Relaxed crystal structures

SrCuMn2O5 (Cmcm), relaxed in r2SCAN+U:
{"group": "Cmcm", "cell": {"a": 3.719, "b": 6.096, "c": 20.412}, "sites": [["Sr", "4a", 0, 0, 0], ["Cu", "4c", 0, 0.0159, 0.25], ["Mn", "8f", 0, 0.3417, 0.6493], ["O", "4c", 0, 0.6293, 0.25], ["O", "8f", 0, 0.0033, 0.1568], ["O", "8f", 0, 0.3423, 0.5631]]}

SrCuMn2O5 (Pnma), relaxed in r2SCAN+U:
{"group": "Pbnm", "cell": {"a": 3.259, "b": 10.438, "c": 12.229}, "sites": [["Sr", "4c", -0.059, 0.5436, 0.25], ["Cu", "4a", 0, 0, 0], ["Mn", "8d", 0.0994, 0.2846, 0.1033], ["O", "4c", 1.0664, 0.2227, 0.25], ["O", "8d", 0.6793, 0.1626, 0.0526], ["O", "8d", 0.4763, 0.4168, 0.134]]}

SrCuMn2O5 (P1), relaxed in r2SCAN+U:
{"group": "P1", "cell": {"a": 5.363, "b": 5.392, "c": 25.08, "alpha": 90.74, "beta": 89.58, "gamma": 118.13}, "sites": [["Cu", "1a", 0.605, 0.615, 0], ["Cu", "1a", 0.4595, 0.045, -0.0004], ["Cu", "1a", 1.0357, 0.47, -0.0001], ["O", "1a", 0.3677, 0.039, 0.0702], ["O", "1a", 1.0171, 0.3743, 0.0699], ["O", "1a", 0.6863, 0.6969, 0.0709], ["Mn", "1a", 0.6666, 0.0137, 0.111], ["Mn", "1a", -0.0051, 0.6779, 0.1106], ["Mn", "1a", 0.3318, 0.3456, 0.11], ["O", "1a", -0.0247, -0.008, 0.1508], ["O", "1a", 0.307, 0.6578, 0.1487], ["O", "1a", 0.6419, 0.3222, 0.1516], ["Cu", "1a", -0.0116, 0.0014, 0.224], ["Cu", "1a", 0.2777, 0.6545, 0.2201], ["Cu", "1a", 0.6265, 0.2963, 0.2236], ["O", "1a", -0.0118, 0.0024, 0.2986], ["O", "1a", 0.2817, 0.6614, 0.2913], ["O", "1a", 0.6252, 0.2964, 0.2963], ["Mn", "1a", 0.6437, -0.013, 0.3323], ["Mn", "1a", -0.0181, 0.6669, 0.334], ["Mn", "1a", 0.3134, 0.3293, 0.334], ["O", "1a", 0.3849, 0.9908, 0.3821], ["O", "1a", 0.043, 0.4144, 0.3789], ["O", "1a", 0.6215, 0.6511, 0.3703], ["Mn", "1a", 0.3516, 0.6815, 0.4278], ["Sr", "1a", 0.7053, 0.3329, 0.4736], ["O", "1a", 0.6572, 0.8489, 0.4722], ["O", "1a", 0.1757, 0.787, 0.4796], ["O", "1a", 0.2548, 0.3794, 0.4732], ["Mn", "1a", 0.3785, 0.6673, 0.5266], ["Sr", "1a", 0.0442, -0.0003, 0.5709], ["O", "1a", 0.5908, 0.5262, 0.56], ["O", "1a", 0.5323, 0.0004, 0.5674], ["O", "1a", 0.0623, 0.4752, 0.5699], ["Mn", "1a", 0.714, 0.3405, 0.6073], ["Sr", "1a", 0.3702, 0.6871, 0.6592], ["O", "1a", 0.8435, 0.179, 0.6596], ["O", "1a", 0.8637, 0.6492, 0.6552], ["O", "1a", 0.402, 0.2169, 0.6541], ["Mn", "1a", 0.6966, 0.3555, 0.7068], ["Sr", "1a", 0.0245, 0.0256, 0.7515], ["O", "1a", 0.5439, 0.5492, 0.7452], ["O", "1a", 0.506, 0.0302, 0.7479], ["O", "1a", 0.0246, 0.5113, 0.7484], ["Mn", "1a", 0.3604, 0.6969, 0.789], ["Sr", "1a", 0.6985, 0.3679, 0.8414], ["O", "1a", 0.6681, 0.8636, 0.8366], ["O", "1a", 0.1894, 0.837, 0.8376], ["O", "1a", 0.2301, 0.3944, 0.8372], ["Mn", "1a", 0.3648, 0.7029, 0.8909], ["Sr", "1a", 0.0255, 0.0369, 0.9108], ["O", "1a", 0.5627, 0.5692, 0.9287], ["O", "1a", 0.5023, 0.0351, 0.9283], ["O", "1a", 1.0383, 0.5175, 0.9289]]}

SrCuMn2O5 (P21/m), relaxed in r2SCAN+U:
{"group": "P2_1/m", "cell": {"a": 3.241, "b": 12.07, "c": 5.42, "beta": 105.33}, "sites": [["Sr", "2e", 0.5985, 0.25, 0.0829], ["Cu", "2a", 0, 0, 0], ["Mn", "4f", 0.3266, 0.1036, 0.5721], ["O", "2e", 0.2504, 0.25, 0.4387], ["O", "4f", 0.5547, 0.049, 0.2977], ["O", "4f", 0.9967, 0.1313, 0.8167]]}

SrCuMn2O5 (P212121), relaxed in r2SCAN+U:
{"group": "P2_12_12_1", "cell": {"a": 3.319, "b": 10.089, "c": 12.488}, "sites": [["Sr", "4a", 0.1927, 0.5424, 0.2507], ["Mn", "4a", 0.2816, 0.0083, -0.0008], ["Cu", "4a", 0.3312, 0.2832, 0.1067], ["Mn", "4a", 0.1702, 0.7179, 0.8955], ["O", "4a", 0.2997, 0.2213, 0.2571], ["O", "4a", 0.9416, 0.146, 0.0488], ["O", "4a", 0.5895, 0.8472, 0.9522], ["O", "4a", 0.704, 0.4257, 0.1358], ["O", "4a", 0.7863, 0.5832, 0.8686]]}

SrCuMn2O5 (Pbcn), relaxed in r2SCAN+U:
{"group": "Pbcn", "cell": {"a": 3.212, "b": 10.387, "c": 12.252}, "sites": [["Sr", "4c", 0, 0.5442, 0.25], ["Cu", "4a", 0, 0, 0], ["Mn", "8d", 0.058, 0.287, 0.1037], ["O", "4c", 0, 0.2244, 0.25], ["O", "8d", 0.6503, 0.1601, 0.0513], ["O", "8d", 0.484, 0.4135, 0.1332]]}

SrCuMn2O5 (P2/c), relaxed in r2SCAN+U:
{"group": "P2/c", "cell": {"a": 12.953, "b": 3.305, "c": 10.262, "beta": 108.94}, "sites": [["Sr", "4g", 0.2979, 0.6842, 0.068], ["Cu", "4g", 0.0461, 0.7142, 0.4156], ["Mn", "4g", 0.1518, 0.8263, 0.7476], ["Mn", "4g", 0.4445, 0.7966, 0.8696], ["O", "2e", 0, 0.0812, 0.25], ["O", "2f", 0.5, 0.4602, 0.75], ["O", "4g", 0.1021, 0.4361, 0.5973], ["O", "4g", 0.1835, 0.2076, 0.8935], ["O", "4g", 0.2975, 0.8068, 0.7472], ["O", "4g", 0.4173, 0.2015, 0.9903]]}

SrCuMn2O5 (Pnma), relaxed in r2SCAN:
{"group": "Pbnm", "cell": {"a": 3.282, "b": 10.445, "c": 12.142}, "sites": [["Sr", "4c", 0.9301, 0.5432, 0.25], ["Cu", "4a", 0, 0, 0], ["Mn", "8d", 0.1154, 0.2825, 0.1029], ["O", "4c", 0.0753, 0.2259, 0.25], ["O", "8d", 0.6878, 0.1643, 0.0529], ["O", "8d", 0.4587, 0.4195, 0.1349]]}

SrCuMn2O5 (P2/c), relaxed in r2SCAN+U:
{"group": "P2/c", "cell": {"a": 25.89, "b": 3.319, "c": 10.25, "beta": 108.72}, "sites": [["Sr", "4g", 0.1979, 0.6831, 0.4062], ["Sr", "4g", 0.3993, 0.6794, 0.7663], ["Cu", "4g", 0.0247, 0.7342, 0.4222], ["Cu", "4g", 0.072, 0.7257, 0.7563], ["Mn", "4g", 0.1245, 0.8304, 0.087], ["Mn", "4g", 0.2709, 0.7968, 0.2067], ["Mn", "4g", 0.3263, 0.7968, 0.967], ["Mn", "4g", 0.4724, 0.7971, 0.0855], ["O", "2e", 0, 0.4413, 0.25], ["O", "4g", 0.0483, 0.0679, 0.5865], ["O", "4g", 0.0988, 0.4425, 0.9373], ["O", "4g", 0.1406, 0.2088, 0.2325], ["O", "4g", 0.1975, 0.8076, 0.0839], ["O", "4g", 0.2573, 0.2011, 0.3271], ["O", "4g", 0.2985, 0.4607, 0.0865], ["O", "4g", 0.3402, 0.1992, 0.846], ["O", "4g", 0.3993, 0.8068, 0.089], ["O", "4g", 0.4584, 0.1995, 0.942], ["O", "2f", 0.5, 0.4601, 0.25]]}

SrCuMn2O5 (P21/c), relaxed in r2SCAN+U:
{"group": "P2_1/c", "cell": {"a": 25.927, "b": 3.304, "c": 10.293, "beta": 109.15}, "sites": [["Sr", "4e", 0.1735, 0.9335, 0.9886], ["Sr", "4e", 0.3752, 0.9333, 0.3528], ["Cu", "2a", 0, 0, 0], ["Cu", "4e", 0.0475, 0.9788, 0.3374], ["Cu", "2b", 0.5, 0, 0], ["Mn", "4e", 0.1004, 0.0804, 0.6674], ["Mn", "4e", 0.2467, 0.0464, 0.7903], ["Mn", "4e", 0.3022, 0.0484, 0.5515], ["Mn", "4e", 0.4487, 0.0987, 0.6743], ["O", "4e", 0.0248, 0.3229, 0.1668], ["O", "4e", 0.0746, 0.6889, 0.5176], ["O", "4e", 0.1161, 0.4576, 0.8148], ["O", "4e", 0.1733, 0.0573, 0.6674], ["O", "4e", 0.2331, 0.4509, 0.9108], ["O", "4e", 0.2745, 0.7125, 0.6708], ["O", "4e", 0.3158, 0.4514, 0.4306], ["O", "4e", 0.3757, 0.0609, 0.674], ["O", "4e", 0.4325, 0.4651, 0.5263], ["O", "4e", 0.4742, 0.6783, 0.8173]]}
